Relaxed crystal structures

NaTmW2O8 (P2/c), relaxed in r2SCAN:
{"group": "P2/c", "cell": {"a": 5.154, "b": 5.676, "c": 10.862, "beta": 113.25}, "sites": [["Tm", "2e", 0, 0.2254, 0.25], ["Na", "2f", 0.5, 0.7919, 0.25], ["W", "4g", 0.2401, 0.3136, 0.9902], ["O", "4g", 0.1165, 0.4298, 0.6164], ["O", "4g", 0.2125, 0.1235, 0.116], ["O", "4g", 0.2573, 0.102, 0.8748], ["O", "4g", 0.3674, 0.3965, 0.4024]]}

NaScW2O8 (P2/c), no spin, relaxed in r2SCAN:
{"group": "P2/c", "cell": {"a": 5.049, "b": 5.811, "c": 10.791, "beta": 116.17}, "sites": [["Sc", "2e", 0, 0.194, 0.25], ["Na", "2f", 0.5, 0.83, 0.25], ["W", "4g", 0.2358, 0.3197, 0.9903], ["O", "4g", 0.149, 0.4002, 0.6084], ["O", "4g", 0.2209, 0.151, 0.127], ["O", "4g", 0.2512, 0.1025, 0.8779], ["O", "4g", 0.3348, 0.3964, 0.3986]]}

AgScW2O8 (P2/c), relaxed in r2SCAN:
{"group": "P2/c", "cell": {"a": 5.091, "b": 5.887, "c": 10.892, "beta": 116.62}, "sites": [["Sc", "2e", 0, 0.1881, 0.25], ["Ag", "2f", 0.5, 0.8312, 0.25], ["W", "4g", 0.2379, 0.3244, 0.9926], ["O", "4g", 0.1484, 0.4039, 0.6078], ["O", "4g", 0.2201, 0.1599, 0.1282], ["O", "4g", 0.2412, 0.1032, 0.8814], ["O", "4g", 0.3331, 0.3937, 0.3997]]}

NaTmMo2O8 (P4/nnc), relaxed in r2SCAN:
{"group": "P4/nnc", "origin": 2, "cell": {"a": 5.57, "c": 9.649}, "sites": [["Na", "2a", 0.25, 0.25, 0.25], ["Tm", "2b", 0.25, 0.25, 0.75], ["Mo", "4d", 0.25, 0.75, 0], ["O", "16k", 0.06, 0.5937, 0.1177]]}

LiTmMo2O8 (P2/c), no spin, relaxed in r2SCAN:
{"group": "P2/c", "cell": {"a": 4.954, "b": 5.802, "c": 10.756, "beta": 113.67}, "sites": [["Tm", "2e", 0, 0.2076, 0.25], ["Li", "2f", 0.5, 0.7646, 0.25], ["Mo", "4g", 0.234, 0.3108, 0.9781], ["O", "4g", 0.1377, 0.411, 0.6182], ["O", "4g", 0.2078, 0.1349, 0.1075], ["O", "4g", 0.278, 0.1149, 0.8627], ["O", "4g", 0.3544, 0.3934, 0.4039]]}

LiTmW2O8 (P2/c), no spin, relaxed in r2SCAN:
{"group": "P2/c", "cell": {"a": 4.965, "b": 5.836, "c": 10.815, "beta": 114.58}, "sites": [["Tm", "2e", 0, 0.1872, 0.25], ["Li", "2f", 0.5, 0.7717, 0.25], ["W", "4g", 0.2344, 0.3189, 0.9839], ["O", "4g", 0.1521, 0.4086, 0.6127], ["O", "4g", 0.2166, 0.1335, 0.112], ["O", "4g", 0.2718, 0.1245, 0.8654], ["O", "4g", 0.3459, 0.3924, 0.4028]]}

AuScW2O8 (P2/c), relaxed in r2SCAN:
{"group": "P2/c", "cell": {"a": 5.125, "b": 5.874, "c": 11.052, "beta": 117.64}, "sites": [["Sc", "2e", 0, 0.1791, 0.25], ["Au", "2f", 0.5, 0.8316, 0.25], ["W", "4g", 0.2422, 0.3266, 0.9977], ["O", "4g", 0.1535, 0.4011, 0.6051], ["O", "4g", 0.2254, 0.163, 0.1321], ["O", "4g", 0.2331, 0.103, 0.8867], ["O", "4g", 0.3294, 0.3936, 0.399]]}

TmCuMo2O8 (P2/c), relaxed in r2SCAN:
{"group": "P2/c", "cell": {"a": 4.952, "b": 5.825, "c": 10.778, "beta": 114.21}, "sites": [["Tm", "2e", 0, 0.1977, 0.25], ["Cu", "2f", 0.5, 0.7878, 0.25], ["Mo", "4g", 0.2341, 0.3159, 0.981], ["O", "4g", 0.1485, 0.4094, 0.6173], ["O", "4g", 0.2132, 0.1339, 0.1097], ["O", "4g", 0.2757, 0.1241, 0.8607], ["O", "4g", 0.3471, 0.3885, 0.4054]]}

TmAuW2O8 (P2/c), relaxed in r2SCAN:
{"group": "P2/c", "cell": {"a": 5.152, "b": 5.984, "c": 10.679, "beta": 110.94}, "sites": [["Tm", "2e", 0, 0.24, 0.25], ["Au", "2f", 0.5, 0.8354, 0.25], ["W", "4g", 0.2379, 0.3253, 0.9831], ["O", "4g", 0.1017, 0.4494, 0.6221], ["O", "4g", 0.1713, 0.1398, 0.0976], ["O", "4g", 0.2536, 0.1169, 0.8646], ["O", "4g", 0.375, 0.3798, 0.4093]]}

TmAgW2O8 (P2/c), relaxed in r2SCAN:
{"group": "P2/c", "cell": {"a": 5.176, "b": 5.767, "c": 10.937, "beta": 113.62}, "sites": [["Tm", "2e", 0, 0.2212, 0.25], ["Ag", "2f", 0.5, 0.7943, 0.25], ["W", "4g", 0.2405, 0.3173, 0.991], ["O", "4g", 0.1171, 0.4336, 0.6162], ["O", "4g", 0.2103, 0.1307, 0.1153], ["O", "4g", 0.2477, 0.1047, 0.8756], ["O", "4g", 0.3636, 0.3897, 0.406]]}

TmAgMo2O8 (P2/c), relaxed in r2SCAN:
{"group": "P2/c", "cell": {"a": 5.217, "b": 5.742, "c": 10.898, "beta": 114.14}, "sites": [["Tm", "2e", 0, 0.2406, 0.25], ["Ag", "2f", 0.5, 0.7836, 0.25], ["Mo", "4g", 0.2443, 0.3038, 0.9875], ["O", "4g", 0.0937, 0.4321, 0.6218], ["O", "4g", 0.1963, 0.1306, 0.1109], ["O", "4g", 0.2656, 0.091, 0.8765], ["O", "4g", 0.379, 0.3968, 0.4]]}

TmAgMo2O8 (P4/nnc), no spin, relaxed in r2SCAN:
{"group": "P4/nnc", "origin": 2, "cell": {"a": 5.657, "c": 9.585}, "sites": [["Ag", "2a", 0.25, 0.25, 0.25], ["Tm", "2b", 0.25, 0.25, 0.75], ["Mo", "4d", 0.25, 0.75, 0], ["O", "16k", 0.0577, 0.6005, 0.1176]]}
